Relaxed surfaces of BiZn7O3F13 (P-1)

Miller indices refer to the conventional cell with roughly a = 18.8 Å, b = 5.7 Å, c = 5.2 Å, alpha = 90.1°, beta = 90.3°, gamma = 90.1°. A slab's termination, or an adsorbate's site, needn't be the most stable one. Unless it was free, the lattice is the bulk crystal's, which may come from another functional.

A (3-10) slab (6 Bi, 78 F, 18 O and 42 Zn atoms), relaxed in r2SCAN+rVV10:
144
Lattice="5.1788 0 0 0.179 25.1623 0 0 0 27.1475" pbc="T T F"
F 0.792 11.377 7.233
F 2.221 2.943 7.291
F 2.738 5.719 7.492
F 1.775 8.206 7.584
F 0.386 24.686 7.741
Zn 3.648 4.1 7.876
F 4.76 14.387 7.933
O 2.44 21.057 7.944
F 4.65 2.265 8.095
Zn 1.643 9.913 8.207
Zn 0.751 12.95 8.176
Zn 3.826 0.537 8.361
F 0.265 4.706 8.418
O 3.033 23.979 8.354
Zn 1.261 6.502 8.455
F 3.141 11.05 8.572
F 0.296 17.33 8.745
Bi 3.947 22.228 8.703
O 4.868 20.187 8.835
Zn 1.186 2.894 8.968
F 4.816 7.376 9.055
F 2.212 13.65 9.224
Zn 3.993 18.406 9.189
F 2.107 1.123 9.26
F 3.065 16.44 9.443
Zn 1.409 24.455 9.437
O 0.569 22.616 9.609
F 2.848 3.857 9.717
Zn 3.943 14.729 9.659
F 0.476 10.117 9.783
Bi 1.468 20.644 9.777
F 4.951 12.777 10.036
O 2.315 18.833 10.015
F 4.698 0.187 10.192
F 2.142 6.514 10.266
Zn 3.9 11.01 10.345
Zn 1.414 17.062 10.392
O 3.049 21.809 10.54
F 2.957 9.203 10.62
F 0.497 15.271 10.641
Zn 3.897 7.395 10.739
F 0.324 2.894 10.799
F 4.877 18.174 11.112
F 2.193 11.685 11.248
Zn 1.376 13.487 11.197
F 4.749 5.591 11.25
F 2.226 24.431 11.327
Zn 3.812 3.847 11.425
F 3.136 14.382 11.522
Zn 1.3 9.808 11.65
F 0.485 20.747 11.726
F 2.904 2.015 11.834
F 0.38 8.077 11.756
Zn 3.741 0.239 11.902
Zn 1.286 6.253 12.12
F 4.768 10.827 12.154
F 2.093 4.455 12.333
O 2.269 17.103 12.264
F 4.779 23.519 12.311
Zn 3.851 21.798 12.365
F 2.996 7.227 12.638
Zn 1.19 2.627 12.696
O 3.016 20.042 12.743
F 0.283 0.833 12.825
F 0.391 13.513 12.907
Bi 3.865 18.25 12.99
F 4.676 3.569 13.248
O 4.746 16.281 13.246
Zn 1.321 24.184 13.169
F 2.185 9.899 13.403
Zn 3.858 14.503 13.403
F 2.15 22.393 13.36
Zn 1.363 20.509 13.745
F 3.035 25.113 13.745
F 3.071 12.619 13.787
F 0.365 6.28 13.9
O 0.474 18.73 13.902
Zn 3.899 10.828 13.979
Bi 1.355 16.761 14.157
F 4.83 21.499 14.24
F 4.759 9.017 14.323
O 2.204 14.97 14.405
F 2.046 2.623 14.509
Zn 3.852 7.222 14.452
F 2.948 5.394 14.815
F 0.441 11.493 14.836
Zn 1.37 13.214 14.782
O 2.952 17.909 14.883
Zn 3.756 3.597 15.027
F 0.453 24.184 14.993
Zn 1.301 9.611 15.246
F 2.138 7.834 15.314
F 4.662 1.773 15.392
F 4.736 14.265 15.422
Zn 3.741 0.042 15.498
F 2.084 20.63 15.626
Zn 1.23 6.002 15.722
F 2.994 10.581 15.821
F 0.293 4.258 15.897
F 3.027 23.327 15.9
F 0.343 16.838 16.036
Zn 3.845 21.525 15.951
F 4.717 6.955 16.348
Zn 1.144 2.454 16.409
F 2.085 0.646 16.528
F 4.724 19.741 16.506
O 2.172 13.203 16.607
Zn 3.807 17.95 16.755
Zn 1.321 24.002 16.803
F 2.899 3.335 16.881
F 0.344 9.662 16.955
O 2.905 16.179 17.132
F 0.269 22.234 17.111
F 2.194 5.992 17.43
Bi 3.753 14.368 17.371
F 4.745 24.895 17.364
O 4.652 12.395 17.538
Zn 1.277 20.282 17.489
Zn 3.812 10.557 17.71
F 2.156 18.571 17.705
F 2.934 8.727 17.887
F 3.009 21.362 17.924
Zn 1.227 16.605 17.959
F 0.226 2.473 18.093
Zn 3.856 6.956 18.18
O 0.353 14.825 18.313
Bi 1.274 12.783 18.444
F 4.924 17.682 18.403
F 2.08 23.961 18.576
Zn 3.781 3.347 18.693
F 4.777 5.143 18.73
Zn 1.215 9.313 18.786
O 2.187 11.033 18.793
Zn 3.578 25.099 18.941
Zn 4.469 22.062 18.971
F 0.391 7.584 19.052
O 2.781 13.955 19.203
F 0.461 20.624 19.215
Zn 1.394 5.75 19.271
F 4.835 10.326 19.407
F 3.266 1.643 19.564
F 2.304 4.131 19.656
F 2.821 6.906 19.857
F 4.429 23.635 19.914

A (2-10) slab (6 Bi, 78 F, 18 O and 42 Zn atoms), relaxed in r2SCAN+rVV10:
144
Lattice="5.1788 0 0 0.1 21.7473 0 0 0 31.8264" pbc="T T F"
F 2.485 14.029 7.226
F 1.896 11.233 7.477
Zn 3.364 12.386 7.844
F 5.137 13.097 8.289
Zn 1.089 14.674 8.36
F 4.834 16.05 8.378
F 4.388 10.639 8.461
F 0.081 7.897 8.76
Zn 3.714 8.92 9.183
Zn 0.954 11.292 9.209
O 2.863 18.254 9.602
F 2.799 7.172 9.74
F 1.976 9.649 9.747
F 2.58 12.504 9.684
O 2.157 15.282 9.822
F 2.08 4.443 10.036
Bi 3.77 16.58 10.194
Zn 3.604 5.492 10.454
Zn 1.066 7.923 10.5
O 4.666 14.649 10.81
Zn 1.428 18.773 10.767
F 4.569 3.746 10.993
F 0.154 6.219 11.002
F 4.611 9.085 10.979
F 0.169 11.843 10.964
F 5.091 19.893 11.033
O 0.362 17.148 11.111
F 0.207 1.037 11.28
Zn 3.689 12.944 11.302
Zn 3.831 2.048 11.708
Zn 1.115 4.483 11.769
Bi 1.24 15.301 11.756
F 2.9 11.125 12.114
O 2.868 16.559 12.143
F 2.906 0.285 12.196
F 2.099 2.796 12.273
F 2.752 5.647 12.269
F 1.949 8.358 12.265
O 2.079 13.569 12.292
F 2.285 19.335 12.446
Zn 4.008 20.338 12.63
Zn 3.678 9.403 12.673
Zn 1.23 11.894 12.944
Zn 1.183 1.064 12.993
F 4.661 13.059 13.279
F 4.564 7.702 13.424
F 0.257 10.241 13.408
F 4.676 2.199 13.519
F 0.238 4.932 13.525
F 4.762 18.587 13.542
F 0.267 15.759 13.608
F 0.412 21.119 13.582
Zn 3.7 5.973 13.956
Zn 3.714 16.962 13.953
Zn 1.078 8.469 14.188
Zn 1.3 19.461 14.317
F 2.795 9.495 14.493
O 2.851 15.28 14.612
F 3.02 20.467 14.605
F 2.817 4.257 14.703
F 1.967 6.772 14.714
O 2.108 12.273 14.742
F 2.017 1.479 14.77
F 2.03 17.705 14.797
Zn 3.695 2.541 15.207
Bi 3.708 13.555 15.16
Zn 1.096 5.039 15.443
Zn 1.236 15.924 15.599
F 4.563 6.094 15.776
O 4.59 11.682 15.826
F 4.57 0.801 15.9
F 0.234 3.325 15.926
F 4.705 16.978 15.876
F 0.199 8.896 15.951
O 0.314 14.191 16.001
F 0.341 19.78 16.051
Zn 3.668 9.95 16.227
Zn 3.809 20.835 16.383
Zn 1.109 1.586 16.62
Bi 1.196 12.318 16.666
F 2.874 8.169 17.029
F 2.787 2.648 17.057
O 2.797 13.6 17.084
F 2.938 19.101 17.112
F 2.087 21.616 17.123
F 1.885 5.407 17.221
O 2.054 10.593 17.215
F 2.109 16.379 17.333
Zn 3.604 6.413 17.51
Zn 3.826 17.404 17.638
Zn 1.19 8.911 17.874
Zn 1.204 19.901 17.87
F 4.492 4.754 18.245
F 4.638 10.115 18.218
F 0.129 1.927 18.308
F 0.143 7.286 18.284
F 4.666 20.942 18.302
F 4.647 15.632 18.418
F 0.34 18.171 18.402
F 0.243 12.814 18.548
Zn 3.621 3.062 18.834
Zn 3.674 13.979 18.882
Zn 0.897 5.536 19.196
Zn 1.226 16.471 19.154
F 2.62 6.539 19.38
O 2.825 12.304 19.534
F 2.705 1.33 19.553
F 1.898 3.841 19.631
F 2.955 17.516 19.561
F 2.153 20.226 19.558
O 2.037 9.315 19.684
F 2.004 14.749 19.713
Zn 0.973 2.078 20.119
Bi 3.664 10.572 20.07
Zn 3.79 21.39 20.057
F 4.597 3.089 20.546
Zn 1.215 12.93 20.524
O 4.543 8.726 20.716
F 0.236 0.38 20.833
F 4.992 5.981 20.793
F 0.293 16.789 20.847
F 4.751 19.654 20.825
F 4.736 14.031 20.863
O 0.239 11.225 21.017
Zn 3.476 7.101 21.06
Zn 3.838 17.95 21.327
Zn 1.3 20.382 21.373
Bi 1.134 9.294 21.632
F 2.824 21.431 21.791
O 2.747 10.592 22.005
F 2.324 13.37 22.142
F 2.928 16.224 22.08
F 2.105 18.702 22.087
O 2.041 7.62 22.224
Zn 3.95 14.581 22.618
Zn 1.191 16.954 22.643
F 4.823 17.976 23.066
F 0.071 9.824 23.449
F 0.516 15.235 23.365
Zn 3.815 11.2 23.466
F 4.946 12.777 23.538
Zn 1.54 13.488 23.982
F 3.009 14.64 24.35
F 2.419 11.844 24.601

A (100) slab (2 Bi, 26 F, 6 O and 14 Zn atoms), relaxed in r2SCAN+rVV10 with the first 28 atoms held:
48
Lattice="5.1788 0 0 -0.0791 5.6973 0 0 0 32.9444" pbc="T T F"
F 0.349 2.303 11.651
F 2.933 3.577 11.661
F 2.98 0.726 11.809
F 0.309 5.145 11.813
Zn 1.249 0.998 12.85
Zn 3.805 4.86 12.904
F 2.08 5.159 13.906
F 4.713 0.747 13.969
F 2.048 2.309 14.081
F 4.72 3.576 14.15
Zn 3.741 1.981 15.176
Zn 1.267 3.906 15.209
O 2.887 3.397 16.276
O 2.923 0.642 16.437
F 0.326 2.281 16.365
O 0.358 5.128 16.492
Bi 3.767 4.729 17.486
Bi 1.332 0.968 17.747
O 4.742 0.569 18.742
O 2.177 5.055 18.797
F 4.773 3.417 18.869
O 2.213 2.3 18.958
Zn 3.832 1.792 20.025
Zn 1.358 3.716 20.058
F 0.38 2.121 21.084
F 3.052 3.388 21.153
F 3.02 0.538 21.328
F 0.386 4.95 21.265
F 2.964 0.652 7.295
F 0.296 5.222 7.289
Zn 1.367 0.816 8.323
Zn 3.887 5.062 8.333
F 4.839 0.859 9.427
F 2.185 5.042 9.439
F 2.096 2.274 9.471
F 4.664 3.624 9.481
Zn 3.796 2.072 10.581
Zn 1.195 3.806 10.596
Zn 1.272 0.799 22.329
Zn 3.825 4.738 22.384
F 4.771 0.591 23.46
F 2.28 2.01 23.508
F 4.866 3.52 23.519
F 2.108 4.943 23.477
Zn 3.984 2.033 24.61
Zn 1.391 3.487 24.625
F 0.395 2.19 25.652
F 2.988 3.321 25.653

A (100) slab (2 Bi, 26 F, 6 O and 14 Zn atoms), relaxed in r2SCAN+rVV10:
48
Lattice="5.1788 0 0 -0.0791 5.6973 0 0 0 33.0773" pbc="T T F"
F 4.45 0.59 8.106
Zn 3.462 4.641 8.101
F 2.436 2.812 8.236
F 4.9 3.422 8.271
F 1.784 5.366 8.464
Zn 3.844 1.924 9.342
Zn 1.206 3.828 9.544
F 0.384 2.24 10.477
F 3.058 3.679 10.492
F 3.022 0.8 10.751
F 0.294 5.122 10.775
Zn 1.259 1 11.743
Zn 3.81 4.879 11.87
F 2.082 5.171 12.828
F 4.739 0.758 12.909
F 2.057 2.329 12.975
F 4.729 3.569 13.082
Zn 3.738 1.983 14.094
Zn 1.271 3.905 14.131
O 2.888 3.399 15.195
F 0.331 2.281 15.29
O 2.921 0.643 15.357
O 0.359 5.126 15.415
Bi 3.768 4.73 16.408
Bi 1.332 0.967 16.669
O 4.74 0.571 17.662
O 2.178 5.054 17.72
F 4.769 3.417 17.787
O 2.212 2.298 17.882
Zn 3.829 1.792 18.946
Zn 1.361 3.714 18.984
F 0.371 2.128 19.996
F 3.042 3.368 20.103
F 3.018 0.526 20.25
F 0.361 4.939 20.168
Zn 1.29 0.818 21.207
Zn 3.841 4.697 21.334
F 4.806 0.575 22.302
F 2.077 4.897 22.326
F 2.042 2.018 22.585
F 4.716 3.457 22.601
Zn 3.893 1.869 23.533
Zn 1.256 3.774 23.736
F 3.316 0.331 24.613
F 0.199 2.276 24.807
F 2.664 2.885 24.842
Zn 1.637 1.056 24.976
F 0.65 5.107 24.971

A (4-10) slab (10 Bi, 130 F, 30 O and 70 Zn atoms), relaxed in r2SCAN+rVV10 with the first 96 atoms held:
240
Lattice="5.1788 0 0 0.2581 29.296 0 0 0 33.7891" pbc="T T F"
F 0.249 1.175 13.604
F 2.209 26.791 13.648
O 2.076 4.688 13.699
F 2.131 19.482 13.735
F 0.415 23.14 13.684
Zn 1.221 2.895 13.751
Bi 1.195 6.486 13.786
O 0.3 8.471 13.777
F 1.99 12.179 13.844
F 0.33 15.83 13.773
Zn 1.321 24.913 13.796
Zn 1.336 28.572 13.791
Zn 1.24 17.607 13.886
Zn 1.276 21.272 13.853
Zn 1.209 10.23 13.989
Zn 1.191 13.974 13.96
F 2.803 0.144 14.373
F 4.636 3.883 14.478
F 4.707 18.49 14.55
F 2.991 22.152 14.501
F 4.792 25.802 14.45
O 2.786 7.571 14.59
F 4.662 11.158 14.596
F 2.922 14.846 14.59
O 2.04 2.665 15.575
F 0.377 21.042 15.615
F 2.162 24.686 15.575
F 0.422 28.373 15.569
F 0.189 6.352 15.687
F 0.291 13.73 15.715
F 2.093 17.38 15.664
F 2.022 10.091 15.792
Zn 3.616 0.006 16.176
Zn 3.893 25.558 16.205
Zn 3.807 18.26 16.313
Zn 3.843 21.925 16.279
F 3.093 27.352 16.322
O 4.525 1.765 16.389
Bi 3.63 3.75 16.379
Zn 3.604 7.34 16.414
Zn 3.747 10.96 16.374
Zn 3.762 14.619 16.369
F 2.953 20.05 16.43
F 4.754 23.702 16.392
O 2.75 5.548 16.466
F 2.874 12.741 16.518
F 4.668 16.392 16.481
F 4.576 9.06 16.561
F 0.428 26.075 17.228
O 1.996 0.292 17.323
F 0.336 18.744 17.308
F 2.13 22.395 17.272
Bi 1.116 2.09 17.41
O 0.221 4.075 17.401
F 0.251 11.434 17.397
F 2.052 15.086 17.359
Zn 1.242 20.517 17.42
Zn 1.257 24.176 17.415
Zn 1.4 27.795 17.375
F 1.911 7.783 17.468
Zn 1.161 13.211 17.51
Zn 1.197 16.876 17.477
Zn 1.13 5.834 17.613
Zn 1.112 9.578 17.584
F 2.982 25.044 17.998
F 2.912 17.756 18.125
F 4.713 21.406 18.075
F 4.815 28.783 18.102
O 2.707 3.175 18.214
F 4.583 6.762 18.22
F 2.843 10.45 18.214
F 4.628 14.094 18.174
F 0.298 16.646 19.239
F 2.083 20.29 19.199
F 0.343 23.977 19.193
O 2.219 27.565 19.199
F 0.11 1.956 19.311
F 0.212 9.334 19.339
F 2.014 12.984 19.288
F 1.943 5.695 19.416
Zn 3.814 21.162 19.829
Zn 3.795 24.906 19.8
Zn 3.728 13.864 19.937
Zn 3.764 17.529 19.903
F 3.014 22.956 19.946
Zn 3.525 2.944 20.038
Zn 3.668 6.564 19.998
Zn 3.683 10.223 19.993
F 4.675 19.306 20.016
O 4.705 26.665 20.013
Bi 3.809 28.65 20.003
O 2.671 1.152 20.09
F 2.795 8.345 20.142
F 4.589 11.996 20.105
F 2.874 15.654 20.054
F 4.497 4.664 20.185
F 4.747 13.203 7.241
O 2.227 11.613 8.217
F 0.112 0.529 8.44
F 2.166 4.159 8.412
F 0.161 7.86 8.44
F 0.264 22.467 8.528
F 2.336 26.136 8.491
F 2.247 18.74 8.596
Bi 3.832 12.629 8.924
F 2.943 6.856 9.021
F 4.629 3.224 9.09
Zn 3.696 5.064 9.128
Zn 3.846 8.84 9.065
O 4.725 10.63 9.052
O 2.935 14.493 9.105
F 3.085 28.847 9.115
Zn 3.789 1.427 9.183
F 4.69 17.761 9.207
F 2.965 21.505 9.187
F 4.786 25.173 9.171
Zn 3.848 27.037 9.222
Zn 3.729 19.703 9.288
Zn 3.95 23.386 9.26
Zn 3.732 16.149 9.457
F 0.259 5.58 9.94
F 2.059 1.878 9.965
Zn 1.27 7.357 10.041
O 2.175 9.157 9.971
Bi 1.334 11.001 10.018
F 0.298 20.163 10.028
F 2.219 23.839 10.032
F 0.411 27.515 9.986
Zn 1.106 0.016 10.086
Zn 1.158 3.694 10.075
O 0.343 12.967 10.078
Zn 1.334 25.661 10.14
Zn 1.259 21.987 10.179
F 1.969 16.551 10.275
Zn 1.213 18.357 10.268
Zn 1.412 14.515 10.375
F 4.641 0.899 10.93
F 2.825 4.542 10.871
F 4.742 8.335 10.925
O 2.88 12.112 10.877
F 4.808 15.549 11.023
F 4.787 22.852 11.016
F 3.002 26.527 10.981
F 2.923 19.212 11.059
F 0.259 3.475 11.903
O 2.097 7.109 11.928
F 0.46 25.424 11.945
F 2.219 29.08 11.9
F 0.321 10.828 11.963
F 2.137 21.761 11.983
F 0.355 18.14 12.06
F 2.121 14.514 12.19
Zn 3.686 0.638 12.613
Zn 3.728 4.383 12.595
F 2.918 2.44 12.725
Zn 3.69 11.729 12.683
Zn 3.855 22.638 12.728
Zn 3.938 26.306 12.686
O 4.597 6.161 12.78
Bi 3.699 8.153 12.767
O 2.835 9.963 12.826
Zn 3.842 15.328 12.795
Zn 3.845 19.001 12.79
F 3.023 24.426 12.816
F 4.834 28.079 12.782
F 4.662 13.455 12.944
F 2.959 17.121 12.91
F 4.743 20.773 12.864
F 0.342 21.68 20.845
F 0.261 14.363 20.925
F 2.046 18.014 20.88
F 0.171 7.056 21.007
F 1.981 10.71 20.973
Zn 1.159 16.135 20.999
Zn 1.163 19.808 20.994
O 2.169 25.173 20.963
Bi 1.305 26.982 21.022
O 0.408 28.975 21.009
F 1.828 3.4 21.064
Zn 1.066 8.83 21.103
Zn 1.149 12.498 21.061
Zn 1.315 23.407 21.106
Zn 1.018 1.457 21.194
Zn 1.06 5.202 21.176
F 2.883 20.621 21.599
F 4.649 16.996 21.729
F 4.545 9.712 21.844
F 2.867 13.374 21.806
F 4.684 24.307 21.826
F 4.488 2.364 21.886
F 2.785 6.056 21.889
O 2.907 28.027 21.861
F 2.081 15.924 22.73
F 2.002 8.609 22.808
F 0.217 12.283 22.773
F 0.196 19.587 22.766
F 1.921 1.298 22.918
F 0.105 4.941 22.859
O 2.124 23.023 22.912
F 0.262 26.8 22.864
Zn 3.592 20.621 23.414
Zn 3.791 16.779 23.521
F 3.035 18.585 23.514
Zn 3.67 9.475 23.649
Zn 3.745 13.148 23.61
Zn 3.588 2.146 23.714
Zn 3.641 5.824 23.704
O 4.662 22.168 23.711
Zn 3.734 27.779 23.748
F 4.487 0.26 23.849
F 2.687 3.961 23.824
F 4.593 7.621 23.803
F 2.785 11.296 23.757
F 4.706 14.973 23.761
Bi 3.671 24.135 23.771
O 2.829 25.978 23.818
Zn 1.272 18.987 24.333
Zn 1.054 11.75 24.529
Zn 1.275 15.433 24.501
Zn 0.957 4.412 24.607
Zn 1.156 8.099 24.567
F 0.219 9.963 24.618
F 2.04 13.63 24.602
F 0.314 17.375 24.582
Zn 1.051 0.775 24.661
F 0.117 2.616 24.699
F 1.92 6.289 24.674
O 2.069 20.642 24.684
O 0.279 24.505 24.737
Zn 1.158 26.296 24.724
F 2.061 28.28 24.768
Bi 1.173 22.506 24.865
F 2.757 16.396 25.193
F 4.634 5.31 25.349
F 2.668 8.999 25.298
F 4.74 12.669 25.261
F 4.843 27.275 25.349
F 2.58 1.681 25.377
O 2.777 23.523 25.572
F 0.258 21.932 26.548

A (4-10) slab (10 Bi, 130 F, 30 O and 70 Zn atoms), relaxed in r2SCAN+rVV10 with the first 96 atoms held:
240
Lattice="5.1788 0 0 0.2581 29.296 0 0 0 31.608" pbc="T T F"
F 0.328 5.571 12.514
F 2.03 1.891 12.557
O 2.155 9.084 12.608
F 2.21 23.878 12.645
F 0.494 27.536 12.593
Zn 1.142 0.013 12.705
Zn 1.157 3.672 12.7
Zn 1.3 7.291 12.66
Bi 1.274 10.882 12.695
O 0.379 12.867 12.686
F 0.409 20.226 12.683
F 2.069 16.576 12.753
Zn 1.319 22.003 12.795
Zn 1.355 25.668 12.762
Zn 1.288 14.626 12.898
Zn 1.27 18.37 12.869
F 2.882 4.54 13.283
F 4.613 0.902 13.36
F 4.715 8.279 13.387
F 3.07 26.548 13.411
O 2.865 11.967 13.499
F 4.741 15.554 13.506
F 3.001 19.242 13.499
F 4.786 22.886 13.459
F 0.243 3.473 14.478
O 2.119 7.061 14.485
F 0.456 25.438 14.525
F 2.241 29.082 14.485
F 0.268 10.748 14.596
F 0.37 18.126 14.624
F 2.172 21.776 14.573
F 2.101 14.487 14.701
Zn 3.714 0.658 15.115
Zn 3.695 4.402 15.086
F 2.914 2.452 15.231
Zn 3.886 22.656 15.222
Zn 3.922 26.321 15.189
O 4.605 6.161 15.298
Bi 3.709 8.146 15.289
Zn 3.683 11.736 15.324
Zn 3.826 15.356 15.284
Zn 3.841 19.015 15.279
F 3.032 24.446 15.339
F 4.833 28.098 15.301
O 2.829 9.944 15.376
F 2.954 17.137 15.427
F 4.747 20.788 15.391
F 4.655 13.456 15.47
F 0.249 1.175 16.138
O 2.076 4.688 16.232
F 0.415 23.14 16.217
F 2.209 26.791 16.181
Zn 1.221 2.895 16.284
Bi 1.195 6.486 16.319
O 0.3 8.471 16.31
F 0.33 15.83 16.307
F 2.131 19.482 16.269
Zn 1.321 24.913 16.329
Zn 1.336 28.572 16.324
F 1.99 12.179 16.377
Zn 1.24 17.607 16.419
Zn 1.276 21.272 16.386
Zn 1.209 10.23 16.522
Zn 1.191 13.974 16.493
F 2.803 0.144 16.907
F 4.636 3.883 17.012
F 2.991 22.152 17.035
F 4.792 25.802 16.984
O 2.786 7.571 17.123
F 4.662 11.158 17.13
F 2.922 14.846 17.123
F 4.707 18.49 17.083
O 2.04 2.665 18.109
F 0.377 21.042 18.149
F 2.162 24.686 18.109
F 0.422 28.373 18.102
F 0.189 6.352 18.22
F 0.291 13.73 18.248
F 2.093 17.38 18.197
F 2.022 10.091 18.325
Zn 3.616 0.006 18.71
Zn 3.893 25.558 18.739
Zn 3.807 18.26 18.846
Zn 3.843 21.925 18.813
O 4.525 1.765 18.922
Bi 3.63 3.75 18.913
Zn 3.604 7.34 18.948
Zn 3.747 10.96 18.908
Zn 3.762 14.619 18.903
F 4.754 23.702 18.925
F 3.093 27.352 18.855
O 2.75 5.548 19
F 4.668 16.392 19.015
F 2.953 20.05 18.963
F 4.576 9.06 19.094
F 2.874 12.741 19.051
O 2.402 16.009 7.202
F 0.215 4.947 7.345
F 2.232 8.572 7.315
F 0.29 12.284 7.341
F 2.143 1.28 7.395
F 0.396 26.925 7.435
F 0.418 19.67 7.484
F 2.331 23.279 7.49
F 3.056 11.254 7.912
O 4.846 15.037 7.942
F 2.918 3.964 8.019
F 4.706 7.623 7.994
Zn 3.777 9.444 8.031
Zn 3.96 13.223 7.974
O 3.038 18.841 8.007
F 4.608 0.305 8.072
Zn 3.673 2.14 8.13
Zn 3.876 5.812 8.09
Bi 3.919 17.04 8.114
F 3.091 25.96 8.105
Zn 4.023 20.521 8.234
F 4.803 22.314 8.159
Zn 3.857 24.143 8.225
Zn 4.055 27.793 8.175
F 0.341 9.979 8.839
F 0.23 2.637 8.903
F 2.151 6.285 8.876
O 2.295 13.52 8.89
Zn 1.159 0.769 9.046
Zn 1.193 4.41 8.993
Zn 1.239 8.079 8.982
Zn 1.374 11.718 8.952
Bi 1.437 15.341 8.971
F 0.413 24.634 9.005
F 2.326 28.278 8.957
O 0.541 17.33 9.052
Zn 1.407 19.152 9.14
F 2.289 21.036 9.146
Zn 1.369 26.408 9.089
Zn 1.35 22.778 9.151
F 4.732 5.314 9.84
F 2.901 8.952 9.776
F 4.843 12.731 9.829
F 2.82 1.661 9.891
O 3.012 16.406 9.879
F 4.895 27.302 9.935
F 4.87 19.974 10.008
F 3.005 23.688 9.989
F 2.04 4.198 10.81
F 0.34 7.883 10.808
O 2.179 11.501 10.835
F 0.288 0.55 10.856
F 0.417 15.18 10.88
F 2.224 26.199 10.905
F 2.172 18.897 11.019
F 0.463 22.541 10.956
Zn 3.768 5.028 11.518
Zn 3.805 8.77 11.502
Zn 3.758 1.396 11.589
F 2.999 6.838 11.634
Zn 3.941 27.028 11.629
F 4.653 3.184 11.695
O 4.678 10.555 11.683
Bi 3.783 12.54 11.677
O 2.92 14.347 11.746
Zn 3.787 16.122 11.711
Zn 3.877 19.735 11.695
Zn 3.94 23.388 11.685
F 3.108 28.831 11.735
F 3.036 21.529 11.841
F 4.824 25.175 11.786
F 4.735 17.838 11.872
F 0.428 26.09 19.736
F 0.339 18.753 19.821
F 2.126 22.399 19.767
O 1.984 0.285 19.861
Bi 1.122 2.092 19.931
O 0.227 4.077 19.925
F 0.251 11.448 19.913
F 2.054 15.096 19.873
Zn 1.223 20.54 19.923
Zn 1.285 24.193 19.913
Zn 1.375 27.806 19.897
F 1.905 7.793 19.974
Zn 1.146 13.235 20.019
Zn 1.221 16.899 19.979
Zn 1.099 5.861 20.106
Zn 1.136 9.604 20.09
F 2.99 25.031 20.589
F 2.938 17.729 20.703
F 4.699 21.386 20.652
F 4.746 28.748 20.728
O 2.725 3.131 20.773
F 4.565 6.749 20.8
F 2.864 10.434 20.798
F 4.616 14.081 20.752
F 2.158 20.24 21.619
F 0.292 23.954 21.6
F 2.085 12.971 21.717
F 0.267 16.626 21.673
O 2.151 27.521 21.729
F 0.061 1.901 21.779
F 2.003 5.679 21.832
F 0.172 9.318 21.768
Zn 3.794 17.52 22.519
Zn 3.813 21.15 22.457
F 2.873 22.891 22.462
Zn 3.756 24.776 22.467
Zn 3.666 6.552 22.626
Zn 3.711 10.222 22.615
Zn 3.746 13.863 22.562
F 4.749 19.293 22.603
O 4.622 26.598 22.556
Bi 3.726 28.587 22.637
O 2.61 1.112 22.718
Zn 3.53 2.914 22.656
F 2.754 8.346 22.732
F 4.674 11.995 22.705
F 2.837 15.65 22.651
F 4.563 4.652 22.769
Zn 1.108 16.135 23.433
Zn 1.306 19.785 23.383
F 0.36 21.614 23.449
Zn 1.139 23.407 23.374
Zn 1.028 8.819 23.518
Zn 1.231 12.492 23.478
F 0.296 14.327 23.536
F 2.071 17.967 23.503
Bi 1.244 26.888 23.494
Zn 0.944 1.409 23.634
Zn 1.127 5.187 23.577
F 0.198 7.008 23.614
F 1.987 10.668 23.589
O 2.125 25.087 23.601
F 1.849 3.377 23.696
O 0.316 28.891 23.666
F 2.831 20.649 24.118
F 4.744 24.257 24.124
F 2.761 13.352 24.213
F 4.767 17.002 24.173
F 4.614 2.348 24.267
F 2.673 6.06 24.293
F 4.689 9.685 24.263
O 2.761 27.919 24.406
